Relaxed point defects in MgZn7Se8 (F-43m)

Each is one defect in a periodic cell, named by the atoms that it adds and removes. Nearby atoms may have rearranged, and its site needn't be the most stable one. Unless it was free, the lattice is the bulk crystal's, which may come from another functional.

Hf in place of one Mg atom (HfMg3Se32Zn28, charge -2), relaxed in r2SCAN:
64
Lattice="0 11.4021 0 -11.4021 0 0 0 0 11.4021" pbc="T T T"
Mg -5.721 5.675 0
Zn -2.94 2.962 0.068
Zn -8.418 8.456 0.087
Se -10.085 1.325 1.331
Se -4.298 1.43 1.425
Se -7.207 4.198 1.428
Se -1.417 4.308 1.432
Se -9.971 7.102 1.426
Se -7.09 9.993 1.44
Se -4.268 7.136 1.458
Se -1.492 9.904 1.531
Zn -0.022 2.812 2.808
Zn -5.734 2.855 2.835
Zn -8.549 5.668 2.839
Zn -8.598 11.384 2.806
Zn -2.871 0.041 2.88
Zn -2.88 5.675 2.851
Zn -11.36 8.529 2.884
Zn -5.728 8.523 2.854
Se -7.195 1.443 4.208
Se -9.968 4.218 4.215
Se -1.459 7.108 4.201
Se -4.295 9.948 4.198
Se -1.444 1.465 4.266
Se -4.302 4.254 4.261
Se -7.158 7.108 4.263
Se -9.945 9.966 4.269
Zn -2.908 8.5 5.59
Zn -0.033 11.38 5.633
Mg -5.655 0.066 5.717
Zn -8.588 2.821 5.685
Zn -5.73 5.683 5.673
Mg -11.346 5.756 5.727
Zn -8.597 8.486 5.749
Zn -2.935 2.807 5.75
Se -1.493 9.932 6.88
Se -10.014 1.389 7.115
Se -7.157 4.261 7.095
Se -1.473 4.271 7.094
Se -4.298 7.104 7.088
Se -7.13 9.934 7.094
Se -4.18 1.392 7.235
Se -10.024 7.246 7.244
Zn -8.45 0.045 8.459
Zn -5.668 2.816 8.456
Zn -11.362 2.952 8.461
Zn -8.596 5.746 8.464
Zn -2.842 5.708 8.522
Zn -5.694 8.557 8.52
Zn -0.451 9.165 9.035
Zn -2.171 10.864 9.12
Se -4.281 4.265 9.907
Se -7.133 7.116 9.91
Se -7.12 1.459 9.952
Se -1.47 1.723 9.974
Se -9.951 4.29 9.951
Se -1.444 7.093 9.983
Se -9.662 9.913 9.981
Se -4.321 9.966 9.973
Hf -0.207 11.181 11.07
Zn -5.703 0.02 11.363
Zn -8.614 2.797 11.373
Zn -11.389 5.701 11.364
Zn -2.858 8.564 11.369

Hf in place of one Mg atom (HfMg3Se32Zn28, charge -1, atomic moments summing to 0.6 μB), relaxed in r2SCAN:
64
Lattice="0 11.4021 0 -11.4021 0 0 0 0 11.4021" pbc="T T T"
Zn -2.956 8.449 0.03
Zn -2.933 2.971 0.053
Zn -8.415 8.458 0.072
Se -10.029 1.383 1.35
Se -4.29 1.437 1.405
Se -7.201 4.206 1.449
Se -1.421 4.302 1.439
Se -9.968 7.11 1.409
Se -1.497 9.895 1.427
Se -7.096 9.989 1.444
Se -4.323 7.083 1.515
Zn -2.854 0.016 2.837
Zn -0.016 2.82 2.812
Zn -11.388 8.544 2.848
Zn -8.586 11.394 2.808
Zn -5.736 2.83 2.851
Zn -8.574 5.669 2.857
Zn -2.868 5.666 2.873
Zn -5.737 8.54 2.88
Se -7.189 1.432 4.223
Se -1.444 1.447 4.241
Se -9.98 4.224 4.227
Se -1.452 7.127 4.189
Se -9.962 9.97 4.239
Se -4.272 9.958 4.187
Se -4.302 4.246 4.27
Se -7.169 7.115 4.278
Zn -2.886 8.519 5.592
Zn -0.038 11.372 5.641
Mg -5.625 0.07 5.714
Zn -8.574 2.839 5.673
Zn -2.93 2.791 5.745
Zn -5.736 5.676 5.686
Mg -11.342 5.783 5.723
Zn -8.622 8.502 5.748
Se -1.481 9.937 6.911
Se -9.999 1.405 7.099
Se -7.156 4.261 7.102
Se -1.46 4.273 7.077
Se -4.287 7.116 7.075
Se -7.127 9.949 7.08
Se -4.158 1.385 7.243
Se -10.033 7.267 7.251
Zn -5.652 2.816 8.443
Zn -8.594 5.766 8.449
Zn -8.45 0.05 8.46
Zn -11.358 2.955 8.461
Zn -2.853 5.686 8.513
Zn -5.713 8.551 8.513
Zn -0.468 9.144 9.085
Zn -2.184 10.842 9.172
Se -7.103 1.463 9.945
Se -9.942 4.306 9.942
Se -4.286 4.268 9.901
Se -7.129 7.115 9.903
Se -1.475 1.731 9.954
Se -1.481 7.071 10
Se -9.655 9.911 9.963
Se -4.331 9.923 9.999
Hf -0.128 11.264 11.062
Zn -5.713 0.002 11.367
Zn -8.59 2.819 11.37
Mg -5.736 5.661 11.395
Zn -0.004 5.685 11.368

Hf in place of one Mg atom (HfMg3Se32Zn28, charge +1, atomic moments summing to 0.7 μB), relaxed in r2SCAN:
64
Lattice="0 11.4021 0 -11.4021 0 0 0 0 11.4021" pbc="T T T"
Zn -2.906 2.879 0.027
Zn -8.515 8.501 0.022
Se -4.303 1.423 1.424
Se -1.433 4.268 1.42
Se -9.987 7.113 1.411
Se -7.122 9.961 1.425
Se -9.903 1.474 1.46
Se -7.152 4.247 1.458
Se -4.247 7.152 1.465
Se -1.498 9.934 1.454
Zn -8.567 5.682 2.843
Zn -2.905 0.029 2.88
Zn -5.719 2.85 2.865
Zn -0.043 2.87 2.878
Zn -2.868 5.684 2.854
Zn -11.372 8.514 2.87
Zn -5.715 8.526 2.861
Zn -8.516 11.366 2.879
Se -7.163 1.452 4.246
Se -9.953 4.23 4.235
Se -1.464 7.156 4.226
Se -4.247 9.925 4.236
Se -1.431 1.415 4.273
Se -4.28 4.266 4.275
Se -7.144 7.109 4.267
Se -9.982 9.971 4.267
Zn -8.572 2.832 5.693
Zn -2.866 2.839 5.7
Zn -5.721 5.682 5.691
Mg -0.006 5.699 5.696
Zn -8.562 8.532 5.691
Zn -2.866 8.527 5.694
Mg -5.699 11.391 5.693
Zn -0.017 11.378 5.696
Se -9.989 1.405 7.117
Se -7.148 4.265 7.109
Se -4.281 7.106 7.111
Se -7.16 9.927 7.14
Se -1.44 9.967 7.12
Se -4.255 1.458 7.152
Se -1.459 4.225 7.155
Se -9.952 7.161 7.161
Zn -8.512 0.018 8.506
Zn -11.374 2.861 8.521
Zn -5.721 2.854 8.53
Zn -8.563 5.685 8.537
Zn -2.863 5.68 8.536
Zn -5.71 8.525 8.528
Zn -0.048 8.517 8.523
Zn -2.902 11.367 8.517
Se -1.506 1.46 9.938
Se -4.258 4.239 9.928
Se -7.162 7.141 9.925
Se -9.907 9.925 9.927
Se -7.12 1.422 9.964
Se -9.981 4.268 9.971
Se -1.436 7.113 9.97
Se -4.297 9.961 9.962
Zn -8.505 2.887 11.367
Mg -5.698 5.703 11.396
Zn -0.017 5.682 11.394
Zn -2.901 8.509 11.365
Hf -11.393 11.4 11.397
Zn -5.715 11.383 11.395

Hf in place of one Mg atom (HfMg3Se32Zn28, charge +2), relaxed in HSE06:
64
Lattice="0 11.4021 0 -11.4021 0 0 0 0 11.4021" pbc="T T T"
Zn -2.915 2.894 0.054
Zn -8.509 8.489 0.054
Se -4.291 1.414 1.416
Se -7.165 4.238 1.447
Se -1.431 4.276 1.415
Se -9.989 7.112 1.416
Se -7.128 9.972 1.415
Se -1.444 9.96 1.428
Se -9.954 1.449 1.455
Se -4.247 7.157 1.453
Zn -2.908 0.048 2.893
Zn -5.708 2.85 2.851
Zn -0.071 2.894 2.899
Zn -8.553 5.695 2.85
Zn -2.865 5.692 2.852
Zn -11.355 8.495 2.893
Zn -5.711 8.538 2.852
Zn -8.509 11.333 2.899
Se -7.17 1.452 4.232
Se -9.951 4.233 4.232
Se -1.467 7.158 4.23
Se -4.246 9.936 4.23
Se -1.432 1.413 4.277
Se -4.282 4.268 4.269
Se -7.135 7.122 4.269
Se -9.99 9.972 4.276
Zn -8.553 2.85 5.699
Zn -2.863 2.849 5.697
Zn -5.708 5.694 5.698
Mg -0.006 5.699 5.688
Zn -8.554 8.54 5.697
Zn -2.866 8.537 5.697
Mg -5.705 11.398 5.688
Zn -0.007 11.396 5.698
Se -9.987 1.417 7.113
Se -7.134 4.269 7.122
Se -4.282 7.122 7.122
Se -1.43 9.973 7.111
Se -4.25 1.452 7.154
Se -1.461 4.238 7.151
Se -9.951 7.154 7.154
Se -7.165 9.942 7.151
Zn -8.51 0.046 8.495
Zn -5.711 2.849 8.542
Zn -11.357 2.893 8.495
Zn -8.555 5.692 8.543
Zn -2.864 5.693 8.54
Zn -5.71 8.539 8.54
Zn -0.071 8.488 8.494
Zn -2.915 11.333 8.494
Se -1.472 1.449 9.938
Se -4.248 4.234 9.936
Se -7.169 7.155 9.936
Se -9.955 9.932 9.938
Se -7.128 1.415 9.973
Se -9.988 4.275 9.973
Se -1.431 7.112 9.976
Se -4.292 9.972 9.975
Zn -8.509 2.894 11.343
Zn -2.907 8.496 11.343
Hf -11.394 0.01 11.379
Mg -5.704 5.699 11.393
Zn -0.008 5.693 11.399
Zn -5.711 11.395 11.399

Hf in place of one Mg atom (HfMg3Se32Zn28, charge +1, atomic moments summing to 0.7 μB), relaxed in HSE06:
64
Lattice="0 11.4021 0 -11.4021 0 0 0 0 11.4021" pbc="T T T"
Zn -2.884 2.864 0.024
Zn -8.541 8.521 0.023
Se -4.284 1.413 1.413
Se -7.166 4.237 1.44
Se -1.432 4.269 1.41
Se -9.99 7.12 1.414
Se -4.247 7.158 1.442
Se -7.136 9.974 1.41
Se -9.95 1.455 1.494
Se -1.461 9.943 1.479
Zn -5.707 2.846 2.842
Zn -8.558 5.696 2.842
Zn -2.861 5.694 2.842
Zn -5.71 8.545 2.842
Zn -2.888 0.02 2.876
Zn -0.039 2.873 2.88
Zn -11.384 8.516 2.876
Zn -8.531 11.365 2.88
Se -7.159 1.453 4.238
Se -9.951 4.244 4.241
Se -1.47 7.151 4.238
Se -4.254 9.937 4.239
Se -1.436 1.417 4.274
Se -4.28 4.272 4.265
Se -7.132 7.125 4.264
Se -9.988 9.968 4.275
Zn -8.555 2.847 5.699
Zn -2.863 2.847 5.696
Zn -5.711 5.692 5.696
Mg -0.009 5.704 5.688
Zn -8.556 8.542 5.696
Zn -2.866 8.54 5.699
Mg -5.702 11.398 5.689
Zn -0.012 11.392 5.697
Se -9.985 1.42 7.114
Se -4.257 1.45 7.148
Se -7.133 4.271 7.13
Se -1.465 4.25 7.14
Se -9.953 7.148 7.148
Se -4.284 7.12 7.124
Se -7.154 9.94 7.141
Se -1.435 9.969 7.115
Zn -8.525 0.019 8.507
Zn -11.386 2.879 8.507
Zn -2.858 5.696 8.547
Zn -5.706 8.547 8.547
Zn -0.037 8.513 8.517
Zn -2.891 11.367 8.517
Zn -5.711 2.841 8.551
Zn -8.561 5.694 8.552
Se -1.471 1.462 9.898
Se -4.247 4.237 9.941
Se -7.166 7.16 9.941
Se -9.943 9.933 9.898
Se -7.136 1.414 9.972
Se -9.99 4.269 9.972
Se -1.432 7.122 9.976
Se -4.281 9.973 9.976
Hf -0.002 0.001 11.388
Zn -8.542 2.862 11.369
Mg -5.704 5.7 11.39
Zn -0.012 5.694 11.395
Zn -2.877 8.527 11.369
Zn -5.709 11.392 11.394

Hf in place of one Mg atom (HfMg3Se32Zn28), loosely relaxed in HSE06:
64
Lattice="0 11.4021 0 -11.4021 0 0 0 0 11.4021" pbc="T T T"
Zn -8.579 2.825 0.019
Zn -0.024 5.673 0.023
Zn -5.73 11.379 0.023
Zn -2.927 2.907 0.08
Mg -5.639 5.765 0.105
Zn -8.497 8.476 0.081
Se -10.064 1.339 1.352
Se -7.17 4.233 1.445
Se -4.121 7.282 1.361
Se -4.295 1.4 1.45
Se -1.447 4.272 1.463
Se -10.003 7.108 1.45
Se -7.131 9.956 1.463
Se -1.417 9.986 1.728
Zn -0.021 2.814 2.834
Zn -2.956 5.754 2.808
Zn -5.649 8.448 2.809
Zn -8.589 11.382 2.833
Zn -5.728 2.85 2.859
Zn -8.554 5.676 2.859
Zn -2.914 0.044 2.985
Zn -11.359 8.489 2.984
Se -7.196 1.439 4.229
Se -9.965 4.208 4.229
Se -1.426 1.449 4.32
Se -4.294 4.267 4.27
Se -7.137 7.109 4.271
Se -1.486 7.108 4.274
Se -4.295 9.918 4.275
Se -9.954 9.977 4.32
Zn -8.56 2.844 5.7
Zn -2.875 2.858 5.702
Zn -5.721 5.683 5.696
Mg -0.004 5.673 5.704
Zn -8.546 8.528 5.703
Zn -2.869 8.534 5.702
Mg -5.732 11.399 5.704
Zn -0.014 11.389 5.704
Se -9.987 1.416 7.136
Se -7.144 4.26 7.131
Se -4.301 7.103 7.128
Se -1.439 9.965 7.108
Se -4.263 1.459 7.15
Se -1.472 4.225 7.153
Se -9.945 7.141 7.151
Se -7.178 9.931 7.153
Zn -8.5 0.041 8.523
Zn -11.362 2.903 8.523
Zn -2.896 5.653 8.545
Zn -5.75 8.507 8.545
Zn -0.054 8.501 8.548
Zn -2.904 11.35 8.546
Zn -5.72 2.84 8.559
Zn -8.564 5.684 8.559
Se -1.52 1.559 9.916
Se -1.416 6.992 9.918
Se -9.843 9.884 9.917
Se -4.41 9.988 9.917
Se -7.137 1.427 10.001
Se -4.299 4.237 9.972
Se -9.977 4.266 10.001
Se -7.166 7.105 9.972
Zn -2.138 9.264 10.554
Hf -0.285 11.118 11.187

Hf in place of one Mg atom (HfMg3Se32Zn28, charge -1, atomic moments summing to 0.7 μB), loosely relaxed in HSE06:
64
Lattice="0 11.4021 0 -11.4021 0 0 0 0 11.4021" pbc="T T T"
Zn -2.923 2.965 0.042
Zn -2.945 8.461 0.012
Zn -8.42 8.468 0.057
Se -10.032 1.38 1.352
Se -4.28 1.435 1.407
Se -7.193 4.215 1.444
Se -1.421 4.303 1.436
Se -9.968 7.121 1.41
Se -1.497 9.903 1.413
Se -7.1 9.987 1.44
Se -4.319 7.087 1.487
Zn -2.853 0.001 2.843
Zn -5.723 2.838 2.849
Zn -0.015 2.827 2.822
Zn -0.001 8.551 2.844
Zn -8.583 11.392 2.818
Zn -8.567 5.682 2.853
Zn -2.869 5.674 2.862
Zn -5.73 8.536 2.865
Se -7.179 1.432 4.225
Se -1.441 1.437 4.242
Se -9.976 4.232 4.233
Se -1.451 7.124 4.196
Se -9.972 9.968 4.244
Se -4.28 9.955 4.197
Se -4.292 4.249 4.27
Se -7.161 7.119 4.273
Zn -2.88 8.523 5.604
Mg -5.624 0.072 5.718
Zn -8.566 2.84 5.682
Zn -2.916 2.795 5.74
Zn -5.726 5.683 5.683
Mg -11.34 5.786 5.725
Zn -8.614 8.501 5.743
Zn -0.028 11.382 5.657
Se -1.476 9.94 6.918
Se -9.997 1.409 7.11
Se -7.151 4.267 7.099
Se -1.457 4.282 7.076
Se -4.286 7.117 7.074
Se -7.122 9.951 7.076
Se -4.155 1.378 7.243
Se -10.038 7.265 7.254
Zn -5.663 2.814 8.446
Zn -8.46 0.038 8.466
Zn -11.372 2.944 8.469
Zn -2.856 5.693 8.513
Zn -8.597 5.751 8.455
Zn -5.712 8.545 8.508
Zn -0.474 9.136 9.089
Zn -2.221 10.827 9.169
Se -7.108 1.453 9.946
Se -1.488 1.705 9.943
Se -9.954 4.3 9.946
Se -4.29 4.267 9.901
Se -7.13 7.11 9.902
Se -1.477 7.065 9.998
Se -9.671 9.906 9.955
Se -4.355 9.919 10.004
Hf -0.129 11.262 11.075
Zn -5.713 0.006 11.378
Zn -8.582 2.825 11.374
Mg -5.738 5.66 11.387
Zn -0.001 5.693 11.377

Hf in place of one Mg atom (HfMg3Se32Zn28, charge -2), relaxed in HSE06:
64
Lattice="0 11.4021 0 -11.4021 0 0 0 0 11.4021" pbc="T T T"
Zn -2.912 2.945 0.043
Mg -5.725 5.668 -0.001
Zn -8.426 8.471 0.065
Se -10.086 1.329 1.327
Se -4.291 1.425 1.415
Se -7.199 4.208 1.442
Se -1.419 4.303 1.434
Se -9.977 7.11 1.422
Se -4.273 7.131 1.447
Se -7.1 9.992 1.45
Se -1.504 9.888 1.501
Zn -5.715 2.846 2.842
Zn -0.008 2.82 2.816
Zn -8.558 5.689 2.847
Zn -2.874 5.686 2.842
Zn -5.714 8.533 2.848
Zn -8.596 11.399 2.816
Zn -2.857 0.016 2.864
Zn -11.387 8.546 2.873
Se -7.185 1.444 4.214
Se -9.967 4.229 4.223
Se -1.457 7.107 4.201
Se -4.292 9.953 4.201
Se -1.436 1.457 4.257
Se -4.293 4.26 4.262
Se -7.149 7.116 4.265
Se -9.956 9.975 4.267
Zn -2.892 8.511 5.599
Mg -5.642 0.074 5.72
Zn -8.572 2.836 5.689
Zn -2.912 2.807 5.737
Zn -5.721 5.685 5.68
Mg -11.338 5.769 5.726
Zn -8.598 8.503 5.737
Zn -0.024 11.39 5.658
Se -1.494 9.943 6.893
Se -10.002 1.404 7.116
Se -7.15 4.266 7.099
Se -1.462 4.281 7.084
Se -4.297 7.109 7.088
Se -7.129 9.947 7.083
Se -4.168 1.392 7.235
Se -10.023 7.254 7.241
Zn -8.473 0.026 8.48
Zn -5.674 2.812 8.464
Zn -11.376 2.939 8.473
Zn -8.603 5.735 8.469
Zn -2.854 5.695 8.527
Zn -5.724 8.542 8.521
Zn -0.437 9.175 9.04
Zn -2.199 10.837 9.164
Se -1.486 1.709 9.933
Se -4.289 4.259 9.911
Se -7.142 7.095 9.912
Se -7.121 1.455 9.957
Se -9.958 4.289 9.957
Se -1.442 7.08 9.965
Se -9.663 9.891 9.96
Se -4.361 9.943 9.976
Hf -0.193 11.2 11.07
Zn -5.717 0.003 11.375
Zn -8.601 2.807 11.387
Zn -0.004 5.7 11.373
Zn -2.86 8.547 11.356

C in place of one Zn atom (CMg4Se32Zn27), loosely relaxed in r2SCAN:
64
Lattice="0 11.4021 0 -11.4021 0 0 0 0 11.4021" pbc="T T T"
Zn -8.535 2.828 0.025
Zn -2.829 2.814 -0.001
Zn -11.394 5.665 0.026
Zn -2.851 8.52 0.037
Mg -11.399 11.386 0.01
Zn -5.685 11.375 0.029
Se -4.249 1.389 1.424
Se -7.098 4.202 1.44
Se -1.411 4.243 1.426
Se -9.941 7.112 1.423
Se -7.136 9.929 1.435
Se -9.915 1.424 1.471
Se -4.228 7.088 1.468
Se -1.431 9.9 1.475
Zn -11.369 2.842 2.849
Zn -8.381 5.765 2.792
Zn -5.807 8.361 2.83
Zn -5.593 2.863 2.889
Zn -2.888 5.571 2.903
Zn -0.011 8.465 2.867
Zn -2.873 11.327 2.86
Zn -8.511 11.392 2.874
C -7.067 6.973 3.826
Se -1.415 1.393 4.246
Se -7.138 1.464 4.229
Se -9.867 4.293 4.176
Se -1.485 7.122 4.238
Se -4.308 9.84 4.204
Se -4.322 4.294 4.336
Se -9.968 9.945 4.274
Se -6.72 6.714 5.49
Zn -2.879 2.861 5.608
Zn -0.019 0.002 5.694
Zn -8.549 2.869 5.672
Mg -11.393 5.67 5.654
Zn -2.872 8.526 5.705
Mg -5.677 11.393 5.657
Zn -8.805 8.796 6.027
Se -9.962 1.418 7.098
Se -4.215 1.434 7.131
Se -1.435 4.201 7.119
Se -7.143 4.284 7.103
Se -4.247 7.138 7.146
Se -1.422 9.964 7.112
Se -9.988 7.108 7.226
Se -7.115 9.981 7.219
Zn -5.66 2.838 8.509
Zn -0.001 2.823 8.531
Zn -2.819 5.662 8.509
Zn -2.851 11.377 8.541
Zn -8.553 0.045 8.583
Zn -8.539 5.62 8.596
Zn -5.626 8.521 8.591
Zn -0.059 8.547 8.592
Se -1.446 1.429 9.928
Se -4.201 4.205 9.91
Se -7.155 7.147 9.932
Se -9.944 9.942 9.921
Se -7.095 1.432 9.981
Se -9.981 4.233 9.998
Se -1.431 7.092 10.001
Se -4.251 9.969 10.009
Mg -5.67 5.664 11.358
Zn -8.567 8.542 11.375

C in place of one Zn atom (CMg4Se32Zn27, charge -2, atomic moments summing to 1.1 μB), loosely relaxed in r2SCAN:
64
Lattice="0 11.4021 0 -11.4021 0 0 0 0 11.4021" pbc="T T T"
Zn -11.393 5.661 0.029
Mg -5.72 5.676 0.044
Zn -8.524 8.479 0.031
Zn -2.869 8.506 0.045
Zn -5.684 11.379 0.014
Se -7.155 4.032 1.31
Se -4.254 1.392 1.431
Se -1.447 4.26 1.432
Se -9.96 7.062 1.448
Se -7.119 9.969 1.439
Se -9.965 1.407 1.454
Se -4.27 7.156 1.522
Se -1.428 9.893 1.477
Zn -8.575 5.434 2.731
Zn -2.764 0.038 2.84
Zn -0.037 2.81 2.843
Zn -5.655 2.867 2.89
Zn -2.927 5.602 2.942
Zn -0.002 8.464 2.886
Zn -5.606 8.702 2.909
Zn -8.548 11.386 2.88
C -7.167 6.136 3.805
Se -10.003 4.139 4.249
Se -7.163 1.441 4.252
Se -1.404 1.426 4.312
Se -4.365 4.293 4.335
Se -1.484 7.131 4.27
Se -9.996 9.963 4.289
Se -4.093 10.053 4.292
Se -6.665 7.588 4.788
Zn -2.911 2.897 5.646
Mg -5.671 0.026 5.726
Mg -11.384 5.681 5.693
Zn -0.004 11.39 5.732
Zn -8.502 2.889 5.772
Zn -2.875 8.502 5.811
Zn -8.581 8.658 5.808
Se -9.969 1.405 7.141
Se -7.063 4.334 7.057
Se -4.218 1.479 7.203
Se -1.459 4.235 7.155
Se -9.927 7.142 7.177
Se -4.229 7.059 7.17
Se -1.4 9.968 7.17
Se -7.111 10 7.256
Zn -0.02 2.84 8.526
Zn -5.757 2.922 8.508
Zn -8.483 5.599 8.515
Zn -5.602 8.477 8.535
Zn -8.544 0.004 8.591
Zn -2.834 5.73 8.573
Zn -11.395 8.512 8.581
Zn -2.863 11.385 8.576
Se -7.145 7.136 9.942
Se -7.085 1.387 9.958
Se -1.453 1.446 9.954
Se -9.991 4.249 9.963
Se -4.237 4.244 9.96
Se -1.396 7.11 10.037
Se -9.913 9.898 9.969
Se -4.257 9.953 10.012
Zn -8.589 2.735 11.314
Zn -2.877 2.839 11.399
Mg -0.007 11.351 11.392

C in place of one Zn atom (CMg4Se32Zn27, charge -1, atomic moments summing to 0.7 μB), loosely relaxed in r2SCAN:
64
Lattice="0 11.4021 0 -11.4021 0 0 0 0 11.4021" pbc="T T T"
Zn -8.537 2.822 0.025
Zn -2.826 2.812 0.011
Zn -11.393 5.666 0.026
Zn -2.84 8.518 0.03
Mg -11.396 11.385 0.02
Zn -5.675 11.375 0.016
Se -4.248 1.385 1.43
Se -7.102 4.19 1.432
Se -1.401 4.239 1.435
Se -9.973 7.123 1.409
Se -4.204 7.089 1.442
Se -7.138 9.958 1.4
Se -9.925 1.428 1.485
Se -1.438 9.909 1.481
Zn -8.39 5.793 2.767
Zn -5.808 8.38 2.775
Zn -11.362 2.853 2.884
Zn -5.597 2.865 2.894
Zn -2.888 5.577 2.903
Zn -0.019 8.474 2.874
Zn -2.876 11.332 2.879
Zn -8.512 11.383 2.873
C -7.112 7.093 3.636
Se -7.138 1.452 4.233
Se -9.842 4.285 4.193
Se -1.476 7.117 4.248
Se -4.295 9.828 4.205
Se -1.419 1.398 4.27
Se -4.329 4.306 4.334
Se -9.967 9.94 4.287
Se -6.906 6.927 5.372
Zn -2.889 2.88 5.63
Zn -8.502 2.882 5.732
Mg -11.379 5.661 5.662
Zn -2.893 8.487 5.742
Mg -5.676 11.372 5.663
Zn -0.018 11.392 5.712
Zn -8.762 8.736 5.997
Se -9.966 1.412 7.106
Se -4.213 1.421 7.134
Se -7.083 4.244 7.14
Se -1.43 4.207 7.135
Se -1.422 9.951 7.117
Se -10 7.103 7.248
Se -4.243 7.084 7.159
Se -7.12 9.983 7.241
Zn -11.396 2.824 8.535
Zn -5.696 2.816 8.521
Zn -2.828 5.686 8.525
Zn -2.841 11.376 8.539
Zn -8.554 0.041 8.59
Zn -8.502 5.583 8.569
Zn -5.595 8.49 8.575
Zn -0.059 8.535 8.597
Se -1.438 1.425 9.936
Se -4.193 4.182 9.92
Se -7.151 7.14 9.934
Se -9.951 9.939 9.93
Se -7.102 1.409 10.005
Se -9.981 4.234 10.002
Se -1.421 7.086 10.013
Se -4.238 9.967 10.004
Mg -5.663 5.653 11.356
Zn -8.561 8.531 11.372

C in place of one Zn atom (CMg4Se32Zn27, charge +1, atomic moments summing to 0.6 μB), loosely relaxed in r2SCAN:
64
Lattice="0 11.4021 0 -11.4021 0 0 0 0 11.4021" pbc="T T T"
Mg -0.027 0.056 0.035
Zn -8.591 2.904 0.04
Zn -2.832 2.874 0.014
Zn -0.021 5.682 0.019
Se -4.272 1.439 1.407
Se -9.989 7.122 1.421
Se -1.449 9.931 1.435
Se -7.172 10.016 1.421
Se -7.146 4.236 1.465
Se -1.343 4.193 1.508
Se -4.241 7.166 1.455
Se -10.104 1.613 1.686
Zn -2.811 0.028 2.764
Zn -8.591 5.662 2.797
Zn -2.832 5.686 2.827
Zn -0.019 8.535 2.846
Zn -5.718 8.572 2.833
Zn -8.571 0.002 2.914
C -11.328 2.793 2.908
Zn -5.677 2.846 2.854
Se -1.199 1.602 4.098
Se -10.104 4.014 4.088
Se -7.147 1.463 4.238
Se -7.17 7.102 4.247
Se -1.473 7.16 4.229
Se -4.203 9.991 4.202
Se -4.273 4.293 4.263
Se -9.98 9.953 4.274
Mg -0.027 5.666 5.645
Zn -11.335 0.02 5.681
Mg -5.675 0.002 5.699
Zn -8.571 2.787 5.699
Zn -2.811 2.936 5.673
Zn -5.724 5.711 5.688
Zn -8.549 8.528 5.719
Zn -2.86 8.571 5.682
Se -4.203 1.499 7.112
Se -7.172 4.28 7.087
Se -9.975 7.137 7.129
Se -4.29 7.144 7.103
Se -7.166 9.958 7.145
Se -1.426 10.028 7.076
Se -9.98 1.426 7.151
Se -1.449 4.266 7.172
Zn -2.86 0.019 8.532
Zn -5.719 2.867 8.53
Zn -8.577 5.71 8.544
Zn -2.876 5.728 8.547
Zn -5.72 8.562 8.54
Zn -0.019 8.573 8.53
Zn -0.019 2.856 8.568
Zn -8.549 11.384 8.576
Se -1.473 1.472 9.943
Se -4.242 4.246 9.937
Se -7.185 7.174 9.928
Se -7.17 1.454 10.001
Se -9.989 4.28 9.981
Se -1.429 7.13 9.973
Se -9.975 9.974 9.966
Se -4.291 9.999 9.959
Zn -5.724 0.012 11.392
Mg -5.707 5.719 11.384
Zn -8.577 8.559 11.393
Zn -2.876 8.556 11.375
